Relaxed structures: Y5Ge3O

In Y5Ge3O, one Y atom in 20 (8-fold site) was replaced by Sc, La or Lu. All runs used one cell of 36 atoms, in which the atoms and the lattice relaxed.

Sc substituting for Y (8-fold site) in Y5Ge3O (P63/mcm), 1 in 20, relaxed in r2SCAN:
{"group": "P312", "cell": {"a": 8.412, "c": 12.504}, "sites": [["Ge", "6l", 0.0001, 0.3981, 0.3739], ["Ge", "6l", 0.0041, 0.4011, 0.8796], ["O", "1a", 0, 0, 0], ["O", "1b", 0, 0, 0.5], ["O", "2g", 0, 0, 0.25], ["Sc", "1c", "1/3", "2/3", 0], ["Y", "1d", "1/3", "2/3", 0.5], ["Y", "1e", "2/3", "1/3", 0], ["Y", "1f", "2/3", "1/3", 0.5], ["Y", "2h", "1/3", "2/3", 0.2468], ["Y", "2i", "2/3", "1/3", 0.2487], ["Y", "6l", 0.0003, 0.232, 0.1236], ["Y", "6l", 0.0004, 0.2308, 0.6256]]}

Sc substituting for Y (8-fold site) in Y5Ge3O (P63/mcm), 1 in 20, relaxed in PBEsol:
{"group": "P312", "cell": {"a": 8.346, "c": 12.306}, "sites": [["Ge", "6l", 0.0043, 0.4025, 0.8798], ["Ge", "6l", 0.3991, 0.0003, 0.3739], ["O", "1a", 0, 0, 0], ["O", "1b", 0, 0, 0.5], ["O", "2g", 0, 0, 0.2497], ["Sc", "1c", "1/3", "2/3", 0], ["Y", "1d", "1/3", "2/3", 0.5], ["Y", "1e", "2/3", "1/3", 0], ["Y", "1f", "2/3", "1/3", 0.5], ["Y", "2h", "1/3", "2/3", 0.247], ["Y", "2i", "2/3", "1/3", 0.2485], ["Y", "6l", 0.0002, 0.2313, 0.1238], ["Y", "6l", 0.0005, 0.2305, 0.6255]]}

La substituting for Y (8-fold site) in Y5Ge3O (P63/mcm), 1 in 20, relaxed in r2SCAN:
{"group": "P312", "cell": {"a": 8.464, "c": 12.615}, "sites": [["Ge", "6l", 0.0006, 0.3975, 0.376], ["Ge", "6l", 0.3987, 0.0057, 0.8698], ["La", "1c", "1/3", "2/3", 0], ["O", "1a", 0, 0, 0], ["O", "1b", 0, 0, 0.5], ["O", "2g", 0, 0, 0.2497], ["Y", "1d", "1/3", "2/3", 0.5], ["Y", "1e", "2/3", "1/3", 0], ["Y", "1f", "2/3", "1/3", 0.5], ["Y", "2h", "1/3", "2/3", 0.2505], ["Y", "2i", "2/3", "1/3", 0.2518], ["Y", "6l", 0.2297, 0.0003, 0.1266], ["Y", "6l", 0.2311, 0.0005, 0.6244]]}

La substituting for Y (8-fold site) in Y5Ge3O (P63/mcm), 1 in 20, relaxed in PBEsol:
{"group": "P312", "cell": {"a": 8.397, "c": 12.402}, "sites": [["Ge", "6l", 0.0006, 0.3988, 0.3759], ["Ge", "6l", 0.3997, 0.0056, 0.8698], ["La", "1c", "1/3", "2/3", 0], ["O", "1a", 0, 0, 0], ["O", "1b", 0, 0, 0.5], ["O", "2g", 0, 0, 0.25], ["Y", "1d", "1/3", "2/3", 0.5], ["Y", "1e", "2/3", "1/3", 0], ["Y", "1f", "2/3", "1/3", 0.5], ["Y", "2h", "1/3", "2/3", 0.25], ["Y", "2i", "2/3", "1/3", 0.2519], ["Y", "6l", 0.2293, 0.0003, 0.1263], ["Y", "6l", 0.2305, 0.0005, 0.6246]]}

Lu substituting for Y (8-fold site) in Y5Ge3O (P63/mcm), 1 in 20, relaxed in r2SCAN:
{"group": "P312", "cell": {"a": 8.422, "c": 12.543}, "sites": [["Ge", "6l", 0.0021, 0.3993, 0.8773], ["Ge", "6l", 0.3978, 0.0001, 0.3745], ["Lu", "1c", "1/3", "2/3", 0], ["O", "1a", 0, 0, 0], ["O", "1b", 0, 0, 0.5], ["O", "2g", 0, 0, 0.25], ["Y", "1d", "1/3", "2/3", 0.5], ["Y", "1e", "2/3", "1/3", 0], ["Y", "1f", "2/3", "1/3", 0.5], ["Y", "2h", "1/3", "2/3", 0.2489], ["Y", "2i", "2/3", "1/3", 0.2493], ["Y", "6l", 0.0001, 0.2312, 0.1243], ["Y", "6l", 0.0002, 0.2307, 0.6253]]}

Lu substituting for Y (8-fold site) in Y5Ge3O (P63/mcm), 1 in 20, relaxed in PBEsol:
{"group": "P312", "cell": {"a": 8.356, "c": 12.345}, "sites": [["Ge", "6l", 0.002, 0.4004, 0.8772], ["Ge", "6l", 0.3989, 0, 0.3746], ["Lu", "1c", "1/3", "2/3", 0], ["O", "1a", 0, 0, 0], ["O", "1b", 0, 0, 0.5], ["O", "2g", 0, 0, 0.2498], ["Y", "1d", "1/3", "2/3", 0.5], ["Y", "1e", "2/3", "1/3", 0], ["Y", "1f", "2/3", "1/3", 0.5], ["Y", "2h", "1/3", "2/3", 0.249], ["Y", "2i", "2/3", "1/3", 0.2493], ["Y", "6l", 0, 0.2306, 0.1245], ["Y", "6l", 0.0002, 0.2303, 0.6252]]}
